Relaxed structures: R-3m Pt3Te4(0001) on Fm-3m Cu(110)

5 cells of Pt3Te4(0001) on 8 of Cu(110), with [10-10] along [001]; the film is strained by +3.1% and +1.0% in the plane and −2.5% along its normal. The learned potential PET-MAD placed the film on the substrate, for up to three pairs of terminations. DFT then relaxed up to 6 Å on each side of the interface, with the rest of the substrate held and the rest of the film rigid, and the same atoms of each slab alone.

The interface (80 Cu, 15 Pt and 20 Te atoms), relaxed in r2SCAN+rVV10:
115
Lattice="0 7.1388 0 -10.0957 -3.5694 0 0 0 35.84" pbc="T T F"
Cu -8.83 -1.787 6.886
Cu -6.306 -1.787 6.886
Cu -8.83 1.783 6.886
Cu -6.306 1.783 6.886
Cu -3.782 1.783 6.886
Cu -1.258 1.783 6.886
Cu -3.782 5.352 6.886
Cu -1.258 5.352 6.886
Cu -10.092 -0.002 8.021
Cu -7.568 -0.002 8.021
Cu -5.044 -0.002 8.021
Cu -2.52 -0.002 8.021
Cu -10.092 3.568 8.021
Cu -7.568 3.568 8.021
Cu -5.044 3.568 8.021
Cu -2.52 3.568 8.021
Cu -8.829 -1.784 9.319
Cu -6.305 -1.785 9.319
Cu -8.829 1.785 9.319
Cu -6.305 1.785 9.319
Cu -3.781 1.785 9.319
Cu -1.257 1.785 9.319
Cu -3.781 5.354 9.319
Cu -1.257 5.354 9.319
Cu -10.094 -3.569 10.554
Cu -10.094 0 10.554
Cu -7.57 0 10.554
Cu -5.046 0 10.554
Cu -2.523 0 10.554
Cu -7.57 3.569 10.554
Cu -5.046 3.569 10.554
Cu -2.523 3.569 10.554
Cu -8.834 -1.785 11.792
Cu -6.31 -1.785 11.792
Cu -8.834 1.785 11.792
Cu -6.31 1.785 11.792
Cu -3.786 1.785 11.792
Cu -1.262 1.785 11.792
Cu -3.786 5.354 11.792
Cu -1.262 5.354 11.792
Cu -7.575 0 13.053
Cu -5.049 -0.007 13.059
Cu -2.525 0.004 13.052
Cu -7.571 3.568 13.055
Cu -5.05 3.573 13.052
Cu -2.527 3.562 13.059
Cu 0 3.57 13.054
Cu -0.004 7.136 13.055
Cu -8.836 -1.798 14.3
Cu -6.319 -1.779 14.307
Cu -8.836 1.795 14.302
Cu -6.305 1.774 14.299
Cu -3.802 1.78 14.305
Cu -1.258 1.792 14.306
Cu -1.272 5.342 14.3
Cu -3.775 5.352 14.304
Cu -2.524 0.011 15.54
Cu -5.056 3.579 15.538
Cu -10.089 -0.001 15.555
Cu -7.586 -0.003 15.551
Cu -5.045 -0.023 15.594
Cu -0.017 -0.006 15.572
Cu -2.534 3.546 15.593
Cu -7.563 3.565 15.575
Cu -8.839 -1.814 16.805
Cu -8.839 1.809 16.825
Cu -6.307 1.756 16.797
Cu -3.8 1.77 16.83
Cu -1.26 1.797 16.849
Cu -3.783 5.34 16.826
Cu -1.276 5.326 16.798
Cu -6.324 -1.774 16.851
Cu -10.075 0.033 18.012
Cu -7.604 0.035 18.005
Cu -2.522 0.009 17.961
Cu -5.061 3.579 17.959
Cu -5.045 -0.045 18.134
Cu -7.551 3.544 18.072
Cu -2.541 3.53 18.129
Cu -0.034 7.119 18.067
Te -8.853 1.892 19.738
Te -6.811 -1.678 19.782
Te -0.8 1.892 19.78
Te -4.815 1.897 19.88
Te -2.795 5.466 19.88
Pt -8.854 -0.48 20.992
Pt -6.845 3.077 21.034
Pt -0.768 6.651 21.029
Pt -4.818 -0.52 21.062
Pt -2.795 3.052 21.061
Pt -8.856 -2.827 22.424
Pt -6.843 0.718 22.442
Pt -0.771 4.291 22.439
Pt -2.795 0.697 22.476
Pt -4.819 4.265 22.479
Te -6.836 -1.621 23.622
Te -8.856 1.97 23.603
Te -0.78 1.951 23.619
Te -4.819 1.914 23.652
Te -2.795 5.485 23.65
Te -8.848 -0.432 26.264
Te -4.809 -0.432 26.264
Te -6.829 3.137 26.264
Te -2.79 3.137 26.264
Te -0.771 6.707 26.264
Pt -8.848 -2.802 27.608
Pt -6.829 0.768 27.608
Pt -2.791 0.768 27.608
Pt -4.81 4.337 27.608
Pt -0.771 4.337 27.608
Te -6.829 -1.595 28.965
Te -8.848 1.974 28.965
Te -4.81 1.974 28.965
Te -0.771 1.974 28.965
Te -2.791 5.543 28.965

The strained slab of R-3m Pt3Te4(0001) alone (15 Pt and 20 Te atoms), relaxed in r2SCAN+rVV10:
35
Lattice="0 7.1388 0 -10.0957 -3.5694 0 0 0 22.4" pbc="T T F"
Te -6.848 -1.739 6.666
Te -8.867 1.83 6.666
Te -4.829 1.83 6.666
Te -0.791 1.83 6.666
Te -2.81 5.399 6.666
Pt -8.861 -0.519 7.825
Pt -4.823 -0.519 7.826
Pt -6.842 3.05 7.826
Pt -2.804 3.05 7.826
Pt -0.784 6.62 7.826
Pt -8.856 -2.885 9.251
Pt -6.837 0.684 9.251
Pt -2.799 0.684 9.251
Pt -4.818 4.254 9.251
Pt -0.78 4.254 9.251
Te -6.837 -1.668 10.439
Te -8.856 1.902 10.439
Te -4.817 1.902 10.439
Te -0.779 1.902 10.439
Te -2.798 5.471 10.439
Te -8.858 -0.451 13.067
Te -4.819 -0.451 13.067
Te -6.839 3.118 13.067
Te -2.8 3.118 13.067
Te -0.781 6.688 13.067
Pt -8.858 -2.821 14.411
Pt -6.839 0.749 14.411
Pt -2.801 0.749 14.411
Pt -4.82 4.318 14.411
Pt -0.781 4.318 14.411
Te -6.839 -1.614 15.768
Te -8.858 1.955 15.768
Te -4.82 1.955 15.768
Te -0.781 1.955 15.768
Te -2.801 5.524 15.768

The interface (80 Cu, 15 Pt and 20 Te atoms), relaxed in r2SCAN+rVV10:
115
Lattice="0 7.1388 0 -10.0957 -3.5694 0 0 0 35.84" pbc="T T F"
Cu -8.83 -1.787 6.936
Cu -6.306 -1.787 6.936
Cu -8.83 1.783 6.936
Cu -6.306 1.783 6.936
Cu -3.782 1.783 6.936
Cu -1.258 1.783 6.936
Cu -3.782 5.352 6.936
Cu -1.258 5.352 6.936
Cu -10.092 -0.002 8.072
Cu -7.568 -0.002 8.072
Cu -5.044 -0.002 8.072
Cu -2.52 -0.002 8.072
Cu -10.092 3.568 8.072
Cu -7.568 3.568 8.072
Cu -5.044 3.568 8.072
Cu -2.52 3.568 8.072
Cu -8.829 -1.784 9.369
Cu -6.305 -1.785 9.369
Cu -8.829 1.785 9.369
Cu -6.305 1.785 9.369
Cu -3.781 1.785 9.369
Cu -1.257 1.785 9.369
Cu -3.781 5.354 9.369
Cu -1.257 5.354 9.369
Cu -10.094 -3.569 10.604
Cu -10.094 0 10.604
Cu -7.57 0 10.604
Cu -5.046 0 10.604
Cu -2.523 0 10.604
Cu -7.57 3.569 10.604
Cu -5.046 3.569 10.604
Cu -2.523 3.569 10.604
Cu -8.834 -1.785 11.842
Cu -6.31 -1.785 11.842
Cu -8.834 1.785 11.842
Cu -6.31 1.785 11.842
Cu -3.786 1.785 11.842
Cu -1.262 1.785 11.842
Cu -3.786 5.354 11.842
Cu -1.262 5.354 11.842
Cu -7.578 0.001 13.101
Cu -5.049 -0.005 13.113
Cu -2.526 0.004 13.1
Cu -0.008 -0.001 13.107
Cu -7.57 3.568 13.109
Cu -5.052 3.574 13.099
Cu -2.53 3.565 13.112
Cu 0 3.57 13.104
Cu -8.841 -1.796 14.351
Cu -6.32 -1.777 14.36
Cu -8.838 1.796 14.355
Cu -6.312 1.777 14.351
Cu -3.802 1.783 14.356
Cu -1.263 1.794 14.358
Cu -1.273 5.345 14.351
Cu -3.783 5.355 14.357
Cu -10.094 0 15.601
Cu -7.588 -0.002 15.596
Cu -5.053 -0.012 15.645
Cu -2.527 0.008 15.584
Cu -0.018 -0.001 15.619
Cu -7.57 3.571 15.625
Cu -5.059 3.578 15.581
Cu -2.538 3.559 15.642
Cu -8.843 -1.8 16.864
Cu -6.324 -1.777 16.897
Cu -8.846 1.802 16.871
Cu -6.317 1.772 16.855
Cu -3.796 1.778 16.874
Cu -1.27 1.794 16.891
Cu -3.796 5.349 16.881
Cu -1.275 5.341 16.857
Cu -2.535 0.017 18.015
Cu -5.059 3.58 18.009
Cu -7.594 0.034 18.055
Cu -7.579 3.548 18.129
Cu -0.001 3.598 18.065
Cu -0.019 7.129 18.116
Cu -5.064 -0.026 18.173
Cu -2.534 3.542 18.168
Te -8.889 1.838 19.833
Te -6.863 -1.71 19.876
Te -4.857 1.889 19.944
Te -0.828 1.856 19.863
Te -2.833 5.455 19.935
Pt -8.893 -0.594 21.315
Pt -4.856 -0.586 21.343
Pt -6.88 2.978 21.338
Pt -2.83 2.983 21.341
Pt -0.806 6.549 21.329
Te -8.891 -2.983 22.653
Te -6.883 0.588 22.667
Te -2.824 0.607 22.68
Te -4.856 4.179 22.685
Te -0.801 4.159 22.659
Te -6.882 -1.627 25.231
Te -8.901 1.943 25.231
Te -4.863 1.943 25.231
Te -0.825 1.943 25.231
Te -2.844 5.512 25.231
Pt -8.901 -0.417 26.413
Pt -4.863 -0.417 26.413
Pt -6.882 3.152 26.413
Pt -2.844 3.152 26.413
Pt -0.824 6.722 26.413
Pt -8.903 -2.781 27.855
Pt -6.884 0.788 27.855
Pt -2.846 0.788 27.855
Pt -4.865 4.357 27.855
Pt -0.827 4.357 27.855
Te -6.885 -1.569 29.002
Te -8.904 2.001 29.002
Te -4.866 2.001 29.002
Te -0.827 2.001 29.002
Te -2.846 5.57 29.002

The strained slab of R-3m Pt3Te4(0001) alone (15 Pt and 20 Te atoms), relaxed in r2SCAN+rVV10:
35
Lattice="0 7.1388 0 -10.0957 -3.5694 0 0 0 22.4" pbc="T T F"
Te -6.88 -1.75 6.687
Te -8.899 1.82 6.686
Te -4.861 1.82 6.687
Te -0.822 1.82 6.687
Te -2.841 5.389 6.686
Pt -8.898 -0.545 8.035
Pt -4.86 -0.546 8.035
Pt -6.88 3.023 8.035
Pt -2.841 3.024 8.035
Pt -0.822 6.593 8.035
Te -8.897 -2.911 9.374
Te -6.878 0.658 9.374
Te -2.839 0.658 9.374
Te -4.859 4.227 9.374
Te -0.82 4.227 9.374
Te -6.869 -1.686 11.997
Te -8.888 1.883 11.997
Te -4.85 1.883 11.997
Te -0.811 1.883 11.997
Te -2.83 5.452 11.997
Pt -8.888 -0.477 13.178
Pt -4.849 -0.477 13.178
Pt -6.869 3.093 13.178
Pt -2.83 3.093 13.178
Pt -0.811 6.662 13.178
Pt -8.89 -2.841 14.62
Pt -6.871 0.728 14.62
Pt -2.833 0.728 14.62
Pt -4.852 4.298 14.62
Pt -0.814 4.298 14.62
Te -6.872 -1.628 15.768
Te -8.891 1.941 15.768
Te -4.853 1.941 15.768
Te -0.814 1.941 15.768
Te -2.833 5.51 15.768
